Relaxed structures from a DFT study of an N dangling bond (backed by three Al) near the interface of Al2O3 on Al0.25Ga0.75N(0001)

They can include metastable forms and reference structures, such as a clean host or a free molecule. Learned potentials proposed many of the starting structures, and made any amorphous part.

A periodic cell (Al71Ga56H3N75O79, charge +2, net moment 1 μB), relaxed in r2SCAN:
284
Lattice="11.4785 0 0 -0.4415 11.47 0 -0.3357 -0.4538 23.5157" pbc="T T T"
N 3.489 0.895 0.031
N 2.523 4.003 0.133
N 10.93 4.79 0.132
N 7.823 5.488 0.084
N 0.787 10.098 0.074
N 0.354 1.686 0.221
N 8.711 2.396 0.189
N 4.691 6.293 0.226
N 6.907 8.58 0.2
N 1.72 7.083 0.288
N 10.022 7.852 0.33
N 3.935 9.332 0.266
N 9.107 10.929 0.357
N 6.533 0.14 0.518
N 5.595 3.16 0.476
Al 5.201 1.318 0.811
Ga 2.181 2.174 0.751
Ga 10.467 2.994 0.775
Ga 7.426 3.735 0.793
Ga 4.262 4.515 0.842
Ga 1.198 5.261 0.818
Ga 9.557 6.015 0.82
Ga 6.528 6.771 0.806
Ga 2.555 10.622 0.771
Ga 10.938 11.342 0.829
Al 8.215 0.694 0.91
Al 3.469 7.593 0.863
Ga 0.337 8.358 0.858
Ga 8.645 9.104 0.915
Al 5.672 9.878 0.872
N 2.136 2.175 2.723
N 10.508 2.976 2.731
N 3.378 7.559 2.749
N 2.54 10.672 2.737
N 8.272 0.694 2.819
N 5.127 1.403 2.764
N 7.406 3.728 2.767
N 4.293 4.505 2.782
N 1.225 5.306 2.769
N 9.599 6.02 2.776
N 6.512 6.788 2.759
N 0.38 8.309 2.801
N 8.713 9.093 2.838
N 5.639 9.845 2.795
N 10.944 11.372 2.775
Al 6.502 0.168 3.272
Ga 5.622 3.192 3.349
Al 3.414 0.932 3.371
Ga 0.353 1.699 3.366
Ga 8.744 2.463 3.399
Ga 2.522 3.977 3.368
Ga 10.937 4.753 3.388
Ga 7.827 5.515 3.39
Ga 4.739 6.304 3.377
Al 1.667 7.048 3.382
Ga 10.058 7.814 3.388
Ga 6.94 8.572 3.422
Ga 3.856 9.363 3.361
Ga 0.801 10.114 3.403
Ga 9.16 10.893 3.413
N 6.519 0.179 5.244
N 3.382 0.897 5.287
N 0.305 1.726 5.333
N 5.635 3.225 5.312
N 2.531 3.981 5.32
N 7.806 5.554 5.343
N 4.786 6.324 5.334
N 1.654 7.04 5.285
N 10.029 7.842 5.347
N 3.821 9.39 5.321
N 8.78 2.48 5.374
N 10.92 4.713 5.355
N 6.987 8.56 5.382
N 0.816 10.128 5.358
N 9.167 10.84 5.388
Ga 8.271 0.677 5.92
Ga 5.166 1.428 5.878
Ga 7.403 3.746 5.922
Ga 4.308 4.517 5.895
Ga 9.603 6.033 5.924
Al 6.521 6.814 5.923
Ga 3.417 7.587 5.921
Ga 0.338 8.331 5.938
Al 8.728 9.082 5.935
Ga 5.623 9.868 5.889
Al 2.538 10.631 5.936
Ga 11.389 -0.078 5.959
Ga 2.088 2.197 5.955
Al 10.509 2.968 5.956
Ga 1.214 5.264 5.953
N 4.263 4.506 7.841
N 6.526 6.818 7.815
N 8.75 9.095 7.846
N 2.558 10.61 7.844
N -0.055 -0.043 7.937
N 5.145 1.455 7.854
N 2.053 2.237 7.939
N 10.509 2.921 7.877
N 7.431 3.72 7.89
N 1.251 5.237 7.937
N 9.616 6.021 7.873
N 3.427 7.627 7.879
N 0.342 8.324 7.897
N 5.575 9.872 7.862
N 8.282 0.712 7.973
Ga 6.447 0.179 8.441
Al 8.76 2.501 8.415
Ga 5.615 3.247 8.422
Ga 4.75 6.306 8.415
Ga 6.952 8.622 8.439
Ga 3.381 0.927 8.503
Al 0.336 1.698 8.544
Al 2.57 3.979 8.476
Ga 10.916 4.743 8.5
Ga 7.838 5.548 8.463
Ga 1.677 7.063 8.501
Ga 10.061 7.793 8.509
Al 3.847 9.377 8.466
Ga 0.806 10.096 8.54
Ga 9.226 10.857 8.46
N 4.766 6.288 10.34
N 8.788 2.503 10.359
N 5.597 3.278 10.368
N 2.655 3.988 10.391
N 7.816 5.558 10.421
N 6.934 8.714 10.38
N 3.856 9.425 10.368
N 6.453 0.212 10.487
N 3.365 0.892 10.485
N 0.306 1.69 10.503
N 10.881 4.719 10.478
N 1.693 7.048 10.48
N 10.057 7.775 10.463
N 0.831 10.058 10.517
N 9.213 10.896 10.501
Ga 8.269 0.7 10.567
Ga 7.38 3.756 10.879
Ga 1.245 5.22 10.875
Ga 5.104 1.533 11.012
Al 10.495 2.962 11.03
Al 4.378 4.575 10.981
Ga 6.495 6.877 10.959
Ga 3.492 7.607 10.968
Ga 8.734 9.092 11.012
Al 5.585 9.898 11.001
Ga 2.092 2.244 11.061
Ga 0.339 8.263 11.139
Al 2.546 10.596 11.095
Ga -0.038 -0.157 11.211
Ga 9.546 6.024 11.174
O 7.344 3.35 12.709
O 4.757 4.756 12.748
O 1.201 5.02 12.707
O 6.596 7.356 12.727
O 5.34 9.935 12.742
O 4.763 1.992 12.839
O 3.88 7.497 12.773
O 9.05 8.976 12.839
O 10.432 3.019 12.853
O 2.56 10.735 12.889
O 1.889 2.439 12.993
O 9.009 6.104 13.014
O 0.235 7.887 13.042
O -0.301 10.782 13.043
H 8.637 0.459 13.495
Al 5.705 3.364 13.605
Al 8.147 7.642 13.563
Al 8.792 2.977 13.674
Al 0.551 3.615 13.661
Al 5.321 8.308 13.701
Al 4.01 6.049 13.783
Al 0.869 6.396 13.776
Al 4.125 10.732 13.835
Al 3.341 2.14 13.965
Al 10.573 9.138 13.973
O 8.795 1.122 14.185
Al 1.17 11.102 14.182
O -0.335 5.356 14.575
O 2.433 6.168 14.647
O 5.538 0.385 14.811
O 4.236 3.477 14.822
Al 9.373 5.732 14.801
O 6.966 8.588 14.756
O 3.139 0.621 14.935
O 5.117 6.78 14.908
O 4.231 9.306 14.87
O 6.848 2.826 15.038
O 9.632 7.621 14.981
O 0.549 0.769 15.134
O 9.079 3.943 15.052
O 0.728 9.611 15.119
O 9.463 10.192 15.117
Al 10.318 0.392 15.197
O 0.882 3.371 15.39
Al 6.944 1.081 15.505
O 7.549 5.862 15.47
Al 7.989 9.566 15.862
Al 6.513 7.238 16.001
Al 7.541 4.157 16.152
Al 4.458 0.72 16.347
Al -0.105 4.765 16.327
Al 2.36 6.364 16.415
O 7.298 11.11 16.36
Al 0.538 1.98 16.536
O 10.187 1.437 16.565
Al 4.326 3.857 16.558
Al 4.02 9.025 16.564
O 2.508 8.108 16.733
O 9.747 5.706 16.79
O 0.734 6.181 16.85
Al 0.977 9.106 16.792
Al 9.655 7.49 16.925
O 3.731 2.253 17.024
O 7.984 8.177 16.967
O 6.078 1.333 17.071
O 5.935 4.441 17.1
O 5.317 7.958 17.211
O 3.247 5.095 17.26
O 10.784 8.815 17.313
O 3.922 10.658 17.295
O -0.207 3.422 17.537
O 8.474 3.733 17.653
Al 9.596 2.41 17.92
Al 7.142 0.301 17.952
O 1.473 1.319 17.977
O 1.548 9.82 18.373
O 8.481 1.133 18.613
Al 9.062 5.275 18.564
Al 3.085 2.191 18.652
Al 5.886 4.634 18.899
O 9.704 7.118 18.85
Al 5.054 7.609 18.942
Al 10.249 9.231 19.001
Al 1.495 -0.088 19.135
O 5.88 10.71 19.081
O 2.071 3.59 19.181
Al 2.914 5.22 19.231
O 4.637 5.935 19.234
O 3.72 8.737 19.236
O 8.64 10.049 19.162
Al 4.049 10.58 19.23
O -0.665 10.948 19.198
O 4.766 3.256 19.306
Al 0.243 3.392 19.349
O 3.373 0.578 19.445
O 10.549 2.062 19.435
O 1.669 6.559 19.351
O 10.619 4.854 19.474
O 7.484 5.135 19.544
Al 1.931 8.367 19.541
Al 9.806 0.411 19.584
Al -0.201 6.582 19.708
Al 7.089 9.607 19.741
O 6.483 8.012 19.799
O 0.099 8.43 19.952
O 1.582 -0.314 21.032
Al 5.168 2.906 21.008
O 3.041 5.032 21.143
O 3.937 10.532 21.149
O 0.536 3.542 21.219
O 9.216 0.544 21.29
O 6.616 2.053 21.29
O 5.727 4.634 21.434
O 2.033 8.599 21.351
O 3.504 2.26 21.462
O 8.893 3.755 21.469
Al 7.542 5.027 21.532
O 10.777 6.281 21.458
O 7.237 9.649 21.495
Al 3.205 0.396 21.588
O 7.985 6.817 21.606
O 4.796 7.548 21.59
O 9.991 9.214 21.606
Al 10.559 4.458 21.747
Al 0.46 9.535 21.651
Al 8.257 2.037 21.826
Al 2.237 3.568 21.775
Al 6.603 7.989 21.777
Al 4.437 5.81 21.884
Al 3.66 8.937 21.924
Al 9.592 7.466 22.019
Al 8.704 10.41 22.063
H 0.013 1.207 22.715
H 1.35 6.657 22.782

A periodic cell (Al71Ga56H3N75O79, charge +3), relaxed in r2SCAN:
284
Lattice="11.4785 0 0 -0.4415 11.47 0 -0.3357 -0.4538 23.5157" pbc="T T T"
N 3.487 0.898 0.02
N 2.527 4.007 0.127
N 10.93 4.797 0.104
N 7.83 5.497 0.103
N 0.79 10.1 0.063
N 0.351 1.689 0.201
N 8.71 2.405 0.185
N 4.696 6.295 0.223
N 6.912 8.584 0.201
N 1.72 7.087 0.276
N 10.025 7.852 0.329
N 3.936 9.335 0.252
N 9.106 10.928 0.343
N 5.596 3.177 0.428
N 6.526 0.145 0.603
Ga 2.174 2.185 0.73
Al 5.157 1.393 0.774
Ga 10.477 3.011 0.751
Ga 7.396 3.736 0.753
Ga 4.277 4.505 0.816
Ga 1.198 5.263 0.794
Ga 9.569 6.014 0.808
Ga 6.526 6.767 0.794
Al 3.466 7.588 0.844
Ga 0.34 8.361 0.844
Ga 2.552 10.624 0.751
Ga 10.949 11.344 0.806
Al 8.28 0.715 0.907
Ga 8.655 9.099 0.902
Al 5.652 9.817 0.87
N 2.141 2.174 2.706
N 10.511 2.977 2.711
N 3.383 7.564 2.737
N 2.54 10.672 2.722
N 8.256 0.69 2.807
N 5.154 1.395 2.753
N 7.402 3.736 2.758
N 4.295 4.504 2.78
N 1.225 5.308 2.754
N 9.605 6.021 2.771
N 6.513 6.798 2.757
N 0.383 8.312 2.792
N 8.718 9.092 2.827
N 5.643 9.868 2.782
N 10.945 11.376 2.754
Al 6.505 0.17 3.324
Ga 5.625 3.202 3.341
Al 3.407 0.927 3.356
Ga 0.355 1.7 3.359
Ga 8.751 2.476 3.379
Ga 2.516 3.977 3.356
Ga 10.943 4.753 3.384
Ga 7.835 5.525 3.379
Ga 4.737 6.306 3.369
Al 1.668 7.047 3.374
Ga 10.068 7.812 3.383
Ga 6.953 8.575 3.415
Ga 3.843 9.365 3.355
Ga 0.799 10.116 3.396
Ga 9.175 10.885 3.401
N 6.517 0.177 5.242
N 3.394 0.899 5.267
N 0.307 1.725 5.318
N 8.778 2.478 5.335
N 5.639 3.217 5.3
N 2.533 3.98 5.306
N 10.921 4.71 5.346
N 7.808 5.549 5.33
N 4.786 6.319 5.322
N 1.655 7.038 5.275
N 10.029 7.841 5.339
N 3.831 9.39 5.308
N 0.817 10.129 5.345
N 6.984 8.566 5.368
N 9.17 10.841 5.356
Ga 8.275 0.678 5.926
Ga 5.169 1.424 5.903
Ga 7.41 3.738 5.929
Ga 4.306 4.512 5.899
Ga 9.607 6.032 5.93
Al 6.521 6.811 5.917
Ga 3.414 7.585 5.921
Ga 0.34 8.332 5.941
Al 8.729 9.089 5.934
Ga 5.623 9.872 5.915
Al 2.54 10.634 5.934
Ga 11.385 -0.076 5.965
Ga 2.089 2.195 5.957
Al 10.506 2.963 5.96
Ga 1.213 5.263 5.96
N 4.269 4.496 7.835
N 6.533 6.807 7.802
N 8.754 9.096 7.837
N 2.564 10.606 7.83
N -0.058 -0.053 7.926
N 8.287 0.701 7.889
N 5.162 1.441 7.853
N 2.059 2.227 7.927
N 10.5 2.905 7.868
N 7.442 3.698 7.879
N 1.249 5.227 7.929
N 9.618 6.014 7.87
N 3.43 7.622 7.867
N 0.347 8.316 7.889
N 5.587 9.874 7.867
Ga 5.626 3.233 8.44
Ga 4.754 6.298 8.418
Ga 6.961 8.614 8.45
Ga 6.501 0.192 8.499
Ga 3.395 0.921 8.518
Al 8.754 2.447 8.464
Al 2.571 3.968 8.487
Ga 10.91 4.72 8.517
Ga 7.841 5.524 8.477
Ga 1.678 7.051 8.515
Ga 10.062 7.793 8.517
Al 3.853 9.375 8.477
Ga 0.808 10.093 8.546
Ga 9.198 10.884 8.498
Al 0.336 1.689 8.554
N 4.77 6.281 10.33
N 8.78 2.449 10.355
N 5.606 3.268 10.368
N 2.656 3.979 10.391
N 7.816 5.534 10.419
N 6.943 8.693 10.378
N 3.858 9.412 10.366
N 6.469 0.204 10.469
N 3.369 0.889 10.48
N 0.307 1.677 10.496
N 10.878 4.696 10.48
N 1.697 7.03 10.479
N 10.069 7.756 10.459
N 0.851 10.04 10.503
N 9.228 10.871 10.454
Ga 7.404 3.715 10.912
Ga 1.24 5.202 10.898
Ga 8.278 0.679 11.036
Ga 5.118 1.518 11.033
Al 4.385 4.562 10.987
Ga 6.501 6.857 10.972
Ga 3.495 7.601 10.986
Ga 8.745 9.1 11.018
Al 5.593 9.902 11.001
Ga 2.087 2.231 11.078
Al 10.467 2.928 11.054
Al 2.556 10.597 11.115
Ga -0.049 -0.179 11.204
Ga 9.546 6.006 11.189
Ga 0.346 8.259 11.163
H 8.373 0.573 12.595
O 7.35 3.349 12.732
O 4.774 4.777 12.731
O 1.184 5.002 12.721
O 6.6 7.346 12.726
O 5.333 9.907 12.732
O 4.736 2.03 12.837
O 3.876 7.471 12.779
O 9.071 8.949 12.825
O 10.414 2.987 12.869
O 2.581 10.768 12.899
O 1.867 2.43 12.987
O 9.014 6.108 13.005
O 0.244 7.877 13.044
O -0.25 10.728 12.993
Al 5.699 3.393 13.611
Al 8.153 7.638 13.574
Al 8.773 2.874 13.743
Al 0.518 3.584 13.675
Al 5.318 8.295 13.706
Al 4 6.022 13.806
Al 0.858 6.383 13.789
Al 4.154 10.736 13.831
Al 3.319 2.172 13.977
Al 10.58 9.173 13.974
Al 1.144 11.15 14.19
O 8.688 1.261 14.538
O -0.344 5.351 14.592
O 2.419 6.176 14.662
O 5.557 0.401 14.795
O 4.146 3.568 14.8
Al 9.36 5.714 14.793
O 6.966 8.572 14.753
O 5.111 6.775 14.917
O 4.234 9.308 14.865
O 3.11 0.673 14.963
O 9.632 7.61 14.981
O 0.438 0.795 15.067
O 6.711 2.917 15.062
O 9.052 3.955 15.056
O 0.74 9.644 15.123
O 9.47 10.192 15.112
Al 10.162 0.443 15.235
Al 7.048 1.093 15.417
O 0.863 3.358 15.407
O 7.553 5.879 15.471
Al 7.995 9.557 15.849
Al 6.515 7.239 16.007
Al 7.516 4.164 16.139
Al 4.524 0.75 16.322
Al -0.11 4.751 16.335
Al 2.353 6.37 16.427
O 7.28 11.042 16.404
Al 0.517 1.941 16.533
Al 4.336 3.887 16.539
Al 4.024 9.042 16.557
O 10.261 1.318 16.745
O 9.749 5.703 16.815
O 2.51 8.117 16.751
Al 0.983 9.129 16.784
O 0.736 6.158 16.882
Al 9.657 7.487 16.904
O 6.14 1.359 17.019
O 3.788 2.276 17.035
O 7.991 8.172 16.974
O 5.926 4.498 17.117
O 5.313 7.966 17.217
O 3.255 5.114 17.288
O 10.799 8.8 17.315
O 3.938 10.68 17.294
O -0.219 3.421 17.556
O 8.46 3.73 17.662
Al 7.147 0.309 17.924
O 1.502 1.323 17.974
Al 9.582 2.405 17.951
O 1.561 9.829 18.378
Al 3.099 2.191 18.636
Al 9.068 5.271 18.551
O 8.452 1.142 18.671
Al 5.888 4.633 18.901
O 9.712 7.119 18.871
Al 5.059 7.615 18.938
Al 10.25 9.225 18.986
Al 1.492 -0.083 19.125
O 5.879 10.739 19.091
O 2.087 3.585 19.203
Al 2.917 5.227 19.221
O 8.653 10.045 19.225
Al 4.06 10.595 19.207
O -0.659 10.942 19.201
O 4.801 3.251 19.348
Al 0.251 3.377 19.343
O 4.647 5.944 19.281
O 3.731 8.749 19.271
O 1.672 6.567 19.364
O 3.38 0.584 19.473
O 10.543 2.067 19.478
O 10.611 4.842 19.527
Al 1.935 8.374 19.528
Al 9.811 0.408 19.578
O 7.486 5.141 19.559
Al -0.194 6.588 19.703
Al 7.075 9.637 19.746
O 6.481 8.033 19.816
O 0.102 8.446 19.961
O 1.581 -0.313 21.033
Al 5.173 2.903 21.053
O 0.541 3.528 21.227
O 3.04 5.039 21.153
O 3.962 10.547 21.176
O 9.233 0.546 21.305
O 6.601 2.004 21.358
O 2.034 8.6 21.351
Al 3.203 0.403 21.541
O 3.501 2.26 21.476
O 8.879 3.755 21.474
O 5.746 4.631 21.466
Al 7.546 5.036 21.485
O 10.796 6.296 21.467
O 7.206 9.677 21.52
O 7.984 6.821 21.621
O 4.805 7.551 21.612
O 9.992 9.207 21.629
Al 0.459 9.531 21.622
Al 10.561 4.466 21.684
Al 8.276 2.035 21.803
Al 2.24 3.569 21.753
Al 6.601 7.994 21.753
Al 4.445 5.811 21.862
Al 3.662 8.938 21.891
Al 9.6 7.465 22.01
Al 8.712 10.404 22.036
H 0.013 1.214 22.694
H 1.346 6.662 22.77

A periodic cell (Al71Ga56H3N75O79, charge +1), relaxed in r2SCAN:
284
Lattice="11.4785 0 0 -0.4415 11.47 0 -0.3357 -0.4538 23.5157" pbc="T T T"
N 3.49 0.893 0.016
N 2.528 4.006 0.129
N 10.935 4.795 0.108
N 7.832 5.495 0.085
N 0.793 10.097 0.062
N 0.355 1.687 0.201
N 8.712 2.402 0.176
N 4.699 6.293 0.22
N 6.913 8.586 0.195
N 5.591 3.178 0.33
N 1.724 7.084 0.277
N 10.029 7.85 0.326
N 3.94 9.332 0.256
N 9.108 10.927 0.341
N 6.527 0.147 0.584
Al 5.175 1.41 0.748
Ga 2.179 2.183 0.733
Ga 7.376 3.729 0.743
Ga 10.474 3.008 0.755
Ga 4.296 4.49 0.815
Ga 1.204 5.259 0.803
Ga 9.567 6.009 0.812
Ga 6.531 6.764 0.795
Ga 0.344 8.358 0.849
Ga 2.559 10.623 0.757
Ga 10.951 11.343 0.81
Al 8.273 0.714 0.904
Al 3.472 7.583 0.851
Ga 8.657 9.097 0.905
Al 5.659 9.827 0.877
N 5.163 1.399 2.743
N 2.146 2.172 2.706
N 10.514 2.974 2.71
N 7.405 3.734 2.744
N 3.385 7.561 2.738
N 2.545 10.671 2.722
N 8.26 0.69 2.803
N 4.299 4.503 2.773
N 1.228 5.306 2.757
N 9.607 6.019 2.767
N 6.516 6.795 2.751
N 0.387 8.309 2.791
N 8.719 9.091 2.824
N 5.646 9.863 2.783
N 10.948 11.373 2.753
Al 6.508 0.168 3.316
Ga 5.631 3.204 3.335
Al 3.418 0.928 3.353
Ga 0.359 1.699 3.36
Ga 8.747 2.478 3.377
Ga 2.526 3.978 3.359
Ga 10.943 4.751 3.385
Ga 7.835 5.519 3.379
Ga 4.742 6.301 3.371
Al 1.671 7.045 3.378
Ga 10.067 7.81 3.386
Ga 6.954 8.571 3.42
Ga 3.851 9.362 3.36
Ga 0.803 10.114 3.399
Ga 9.174 10.884 3.405
N 6.519 0.175 5.238
N 3.398 0.897 5.264
N 0.309 1.723 5.317
N 8.78 2.476 5.333
N 5.64 3.216 5.297
N 2.535 3.979 5.308
N 10.923 4.707 5.345
N 7.809 5.548 5.328
N 4.789 6.318 5.324
N 1.658 7.036 5.275
N 10.031 7.839 5.337
N 3.832 9.387 5.309
N 0.821 10.128 5.344
N 6.987 8.562 5.368
N 9.171 10.837 5.355
Ga 8.278 0.674 5.929
Ga 5.176 1.422 5.903
Ga 7.413 3.737 5.928
Ga 4.311 4.51 5.898
Ga 9.608 6.029 5.93
Al 6.525 6.809 5.921
Ga 3.418 7.582 5.924
Ga 0.343 8.329 5.941
Al 8.733 9.085 5.938
Ga 5.628 9.869 5.916
Al 2.544 10.631 5.933
Ga 11.388 -0.08 5.967
Ga 2.092 2.193 5.955
Al 10.508 2.961 5.957
Ga 1.215 5.26 5.959
N 4.269 4.498 7.836
N 6.532 6.81 7.804
N 8.751 9.1 7.833
N 2.563 10.609 7.83
N -0.061 -0.049 7.923
N 8.283 0.706 7.887
N 5.16 1.445 7.854
N 2.057 2.229 7.928
N 10.498 2.906 7.865
N 7.439 3.701 7.878
N 1.249 5.228 7.93
N 9.617 6.015 7.869
N 3.428 7.625 7.872
N 0.346 8.318 7.888
N 5.583 9.877 7.865
Ga 5.626 3.236 8.441
Ga 4.755 6.303 8.417
Ga 6.96 8.621 8.447
Ga 6.501 0.193 8.504
Ga 3.394 0.923 8.514
Al 0.33 1.689 8.549
Al 8.75 2.447 8.466
Al 2.57 3.972 8.483
Ga 10.906 4.723 8.512
Ga 7.84 5.529 8.474
Ga 1.675 7.056 8.513
Ga 10.058 7.797 8.513
Al 3.853 9.38 8.474
Ga 0.804 10.097 8.541
Ga 9.193 10.886 8.505
N 4.765 6.285 10.332
N 8.777 2.465 10.35
N 5.605 3.273 10.374
N 2.653 3.983 10.391
N 7.812 5.54 10.419
N 6.936 8.7 10.378
N 3.853 9.416 10.368
N 6.46 0.207 10.466
N 3.367 0.893 10.482
N 0.302 1.684 10.495
N 10.876 4.7 10.481
N 1.691 7.033 10.483
N 10.06 7.764 10.456
N 0.846 10.049 10.503
N 9.211 10.887 10.451
Ga 7.407 3.718 10.914
Ga 1.236 5.204 10.892
Ga 5.123 1.516 11.027
Al 10.46 2.933 11.046
Al 4.384 4.567 10.98
Ga 6.5 6.864 10.962
Ga 3.492 7.601 10.977
Ga 8.745 9.109 11.006
Al 5.591 9.908 10.992
Ga 8.277 0.685 11.064
Ga 2.083 2.232 11.065
Ga 0.339 8.262 11.148
Al 2.55 10.6 11.11
Ga -0.062 -0.18 11.191
Ga 9.542 6.014 11.174
H 8.306 0.681 12.602
O 7.346 3.371 12.746
O 4.758 4.777 12.733
O 1.173 4.999 12.722
O 6.592 7.343 12.726
O 5.331 9.905 12.73
O 4.739 2.029 12.843
O 3.866 7.476 12.78
O 9.061 8.964 12.827
O 10.413 2.983 12.87
O 2.583 10.78 12.902
O 1.867 2.428 12.987
O 9.009 6.117 13.001
O 0.235 7.885 13.047
O -0.253 10.733 12.995
Al 5.697 3.399 13.609
Al 8.148 7.648 13.557
Al 8.771 2.857 13.741
Al 0.518 3.574 13.667
Al 5.313 8.292 13.696
Al 3.989 6.026 13.801
Al 0.844 6.386 13.781
Al 4.159 10.736 13.826
Al 3.32 2.174 13.974
Al 10.568 9.19 13.953
Al 1.138 11.158 14.184
O 8.692 1.287 14.615
O -0.355 5.364 14.598
O 2.406 6.179 14.659
O 5.555 0.398 14.805
O 4.134 3.572 14.806
Al 9.345 5.716 14.78
O 6.96 8.569 14.754
O 5.099 6.772 14.918
O 4.232 9.309 14.864
O 3.105 0.687 14.975
O 9.039 3.96 15.046
O 9.615 7.611 14.985
O 0.436 0.805 15.067
O 6.685 2.921 15.074
O 0.747 9.657 15.128
O 9.471 10.195 15.123
Al 10.162 0.446 15.258
Al 7.046 1.097 15.428
O 0.853 3.361 15.404
O 7.54 5.872 15.487
Al 7.994 9.552 15.846
Al 6.508 7.238 16.002
Al 7.512 4.157 16.144
Al 4.519 0.752 16.327
Al -0.12 4.751 16.332
Al 2.346 6.365 16.425
O 7.268 11.025 16.413
Al 0.53 1.94 16.541
Al 4.341 3.886 16.542
Al 4.021 9.039 16.554
O 2.506 8.112 16.748
O 10.294 1.286 16.786
O 9.743 5.702 16.822
Al 0.984 9.131 16.781
O 0.735 6.146 16.895
Al 9.649 7.487 16.9
O 6.14 1.352 17.031
O 7.985 8.172 16.977
O 3.797 2.279 17.052
O 5.926 4.481 17.146
O 5.309 7.963 17.216
O 3.259 5.117 17.285
O 10.802 8.793 17.313
O 3.938 10.676 17.294
O -0.22 3.417 17.553
O 8.467 3.719 17.659
Al 7.15 0.301 17.93
O 1.514 1.329 17.984
Al 9.591 2.398 17.953
O 1.563 9.827 18.375
Al 9.066 5.266 18.551
O 8.458 1.135 18.669
Al 3.133 2.203 18.669
Al 5.886 4.614 18.935
O 9.713 7.127 18.873
Al 5.059 7.607 18.937
Al 10.254 9.216 18.986
Al 1.499 -0.081 19.123
O 5.883 10.728 19.093
O 2.087 3.592 19.194
Al 2.918 5.226 19.225
O 8.658 10.04 19.211
Al 4.064 10.589 19.211
O -0.652 10.935 19.2
Al 0.254 3.379 19.341
O 4.645 5.938 19.28
O 3.732 8.744 19.262
O 4.789 3.236 19.386
O 1.677 6.566 19.367
O 3.387 0.572 19.47
O 10.547 2.067 19.483
O 10.617 4.846 19.512
Al 1.938 8.373 19.53
Al 9.819 0.403 19.573
O 7.495 5.133 19.562
Al -0.193 6.585 19.699
Al 7.084 9.624 19.739
O 6.483 8.025 19.81
O 0.109 8.441 19.96
O 1.582 -0.318 21.03
Al 5.175 2.894 21.115
O 0.544 3.535 21.222
O 3.042 5.036 21.156
O 3.961 10.539 21.174
O 9.244 0.538 21.299
O 6.629 2.002 21.305
O 2.039 8.6 21.35
O 5.751 4.641 21.448
Al 3.2 0.396 21.55
O 3.475 2.248 21.459
O 8.893 3.754 21.471
Al 7.554 5.035 21.509
O 10.798 6.292 21.462
O 7.217 9.671 21.509
O 7.991 6.826 21.612
O 4.806 7.551 21.604
O 9.997 9.205 21.621
Al 0.462 9.528 21.628
Al 10.567 4.463 21.702
Al 8.285 2.032 21.801
Al 2.238 3.568 21.764
Al 6.606 7.993 21.759
Al 4.447 5.81 21.869
Al 3.665 8.934 21.903
Al 9.605 7.463 22.012
Al 8.717 10.402 22.038
H 0.015 1.21 22.695
H 1.352 6.656 22.771
